Relaxed structures: Sr3TiFe2O9

A uniaxial stress strained Sr3TiFe2O9 along [110]. Positive strain is tensile. The atoms and the rest of the lattice relaxed, so that the only stress is the imposed one.

Sr3TiFe2O9 (P4/mmm), spin-polarized, relaxed in PBEsol (VASP):
{"group": "P4/mmm", "cell": {"a": 3.843, "c": 11.38}, "sites": [["Fe", "2h", 0.5, 0.5, 0.1638], ["O", "1c", 0.5, 0.5, 0], ["O", "2e", 0, 0.5, 0.5], ["O", "2h", 0.5, 0.5, 0.3283], ["O", "4i", 0, 0.5, 0.1645], ["Sr", "1a", 0, 0, 0], ["Sr", "2g", 0, 0, 0.3274], ["Ti", "1d", 0.5, 0.5, 0.5]]}

Sr3TiFe2O9 (P4/mmm), -1.6% uniaxial strain along [110], spin-polarized, relaxed in r2SCAN (VASP):
{"group": "Cmmm", "cell": {"a": 5.379, "b": 5.484, "c": 11.636}, "sites": [["Fe", "4l", 0, 0.5, 0.1652], ["O", "2b", 0, 0.5, 0], ["O", "4f", 0.25, 0.25, 0.5], ["O", "4l", 0, 0.5, 0.3302], ["O", "8m", 0.25, 0.25, 0.1647], ["Sr", "2a", 0, 0, 0], ["Sr", "4k", 0, 0, 0.3288], ["Ti", "2c", 0, 0.5, 0.5]]}

Sr3TiFe2O9 (P4/mmm), -1.6% uniaxial strain along [110], spin-polarized, relaxed in PBEsol (VASP):
{"group": "Cmmm", "cell": {"a": 5.348, "b": 5.456, "c": 11.428}, "sites": [["Fe", "4l", 0, 0.5, 0.1638], ["O", "2b", 0, 0.5, 0], ["O", "4f", 0.25, 0.25, 0.5], ["O", "4l", 0, 0.5, 0.3283], ["O", "8m", 0.25, 0.25, 0.1645], ["Sr", "2a", 0, 0, 0], ["Sr", "4k", 0, 0, 0.3273], ["Ti", "2c", 0, 0.5, 0.5]]}

Sr3TiFe2O9 (P4/mmm), -0.8% uniaxial strain along [110], spin-polarized, relaxed in r2SCAN (VASP):
{"group": "Cmmm", "cell": {"a": 5.423, "b": 5.475, "c": 11.608}, "sites": [["Fe", "4l", 0, 0.5, 0.1651], ["O", "2b", 0, 0.5, 0], ["O", "4f", 0.25, 0.25, 0.5], ["O", "4l", 0, 0.5, 0.3302], ["O", "8m", 0.25, 0.25, 0.1647], ["Sr", "2a", 0, 0, 0], ["Sr", "4k", 0, 0, 0.3288], ["Ti", "2c", 0, 0.5, 0.5]]}

Sr3TiFe2O9 (P4/mmm), -0.8% uniaxial strain along [110], spin-polarized, relaxed in PBEsol (VASP):
{"group": "Cmmm", "cell": {"a": 5.391, "b": 5.445, "c": 11.405}, "sites": [["Fe", "4l", 0, 0.5, 0.1638], ["O", "2b", 0, 0.5, 0], ["O", "4f", 0.25, 0.25, 0.5], ["O", "4l", 0, 0.5, 0.3283], ["O", "8m", 0.25, 0.25, 0.1645], ["Sr", "2a", 0, 0, 0], ["Sr", "4k", 0, 0, 0.3273], ["Ti", "2c", 0, 0.5, 0.5]]}

Sr3TiFe2O9 (P4/mmm), +0.8% uniaxial strain along [110], spin-polarized, relaxed in r2SCAN (VASP):
{"group": "Cmmm", "cell": {"a": 5.458, "b": 5.51, "c": 11.553}, "sites": [["Fe", "4l", 0, 0.5, 0.1651], ["O", "2b", 0, 0.5, 0], ["O", "4f", 0.25, 0.25, 0.5], ["O", "4l", 0, 0.5, 0.3301], ["O", "8m", 0.25, 0.25, 0.1648], ["Sr", "2a", 0, 0, 0], ["Sr", "4k", 0, 0, 0.3288], ["Ti", "2c", 0, 0.5, 0.5]]}

Sr3TiFe2O9 (P4/mmm), +0.8% uniaxial strain along [110], spin-polarized, relaxed in PBEsol (VASP):
{"group": "Cmmm", "cell": {"a": 5.425, "b": 5.478, "c": 11.357}, "sites": [["Fe", "4l", 0, 0.5, 0.1638], ["O", "2b", 0, 0.5, 0], ["O", "4f", 0.25, 0.25, 0.5], ["O", "4l", 0, 0.5, 0.3283], ["O", "8m", 0.25, 0.25, 0.1646], ["Sr", "2a", 0, 0, 0], ["Sr", "4k", 0, 0, 0.3274], ["Ti", "2c", 0, 0.5, 0.5]]}

Sr3TiFe2O9 (P4/mmm), +1.6% uniaxial strain along [110], spin-polarized, relaxed in r2SCAN (VASP):
{"group": "Cmmm", "cell": {"a": 5.451, "b": 5.554, "c": 11.527}, "sites": [["Fe", "4l", 0, 0.5, 0.1651], ["O", "2b", 0, 0.5, 0], ["O", "4f", 0.25, 0.25, 0.5], ["O", "4l", 0, 0.5, 0.3301], ["O", "8m", 0.25, 0.25, 0.1648], ["Sr", "2a", 0, 0, 0], ["Sr", "4k", 0, 0, 0.3288], ["Ti", "2c", 0, 0.5, 0.5]]}

Sr3TiFe2O9 (P4/mmm), +1.6% uniaxial strain along [110], spin-polarized, relaxed in PBEsol (VASP):
{"group": "Cmmm", "cell": {"a": 5.415, "b": 5.522, "c": 11.334}, "sites": [["Fe", "4l", 0, 0.5, 0.1638], ["O", "2b", 0, 0.5, 0], ["O", "4f", 0.25, 0.25, 0.5], ["O", "4l", 0, 0.5, 0.3282], ["O", "8m", 0.25, 0.25, 0.1646], ["Sr", "2a", 0, 0, 0], ["Sr", "4k", 0, 0, 0.3274], ["Ti", "2c", 0, 0.5, 0.5]]}

Sr3TiFe2O9 (P4/mmm), +1.6% uniaxial strain along [110], other dimensions held, spin-polarized, relaxed in r2SCAN (VASP):
{"group": "Cmmm", "cell": {"a": 5.466, "b": 5.554, "c": 11.579}, "sites": [["Fe", "4l", 0, 0.5, 0.1651], ["O", "2b", 0, 0.5, 0], ["O", "4f", 0.25, 0.25, 0.5], ["O", "4l", 0, 0.5, 0.3302], ["O", "8m", 0.25, 0.25, 0.1648], ["Sr", "2a", 0, 0, 0], ["Sr", "4k", 0, 0, 0.3287], ["Ti", "2c", 0, 0.5, 0.5]]}

Sr3TiFe2O9 (P4/mmm), +1.6% uniaxial strain along [110], other dimensions held, spin-polarized, relaxed in PBEsol (VASP):
{"group": "Cmmm", "cell": {"a": 5.435, "b": 5.522, "c": 11.38}, "sites": [["Fe", "4l", 0, 0.5, 0.1639], ["O", "2b", 0, 0.5, 0], ["O", "4f", 0.25, 0.25, 0.5], ["O", "4l", 0, 0.5, 0.3283], ["O", "8m", 0.25, 0.25, 0.1646], ["Sr", "2a", 0, 0, 0], ["Sr", "4k", 0, 0, 0.3273], ["Ti", "2c", 0, 0.5, 0.5]]}
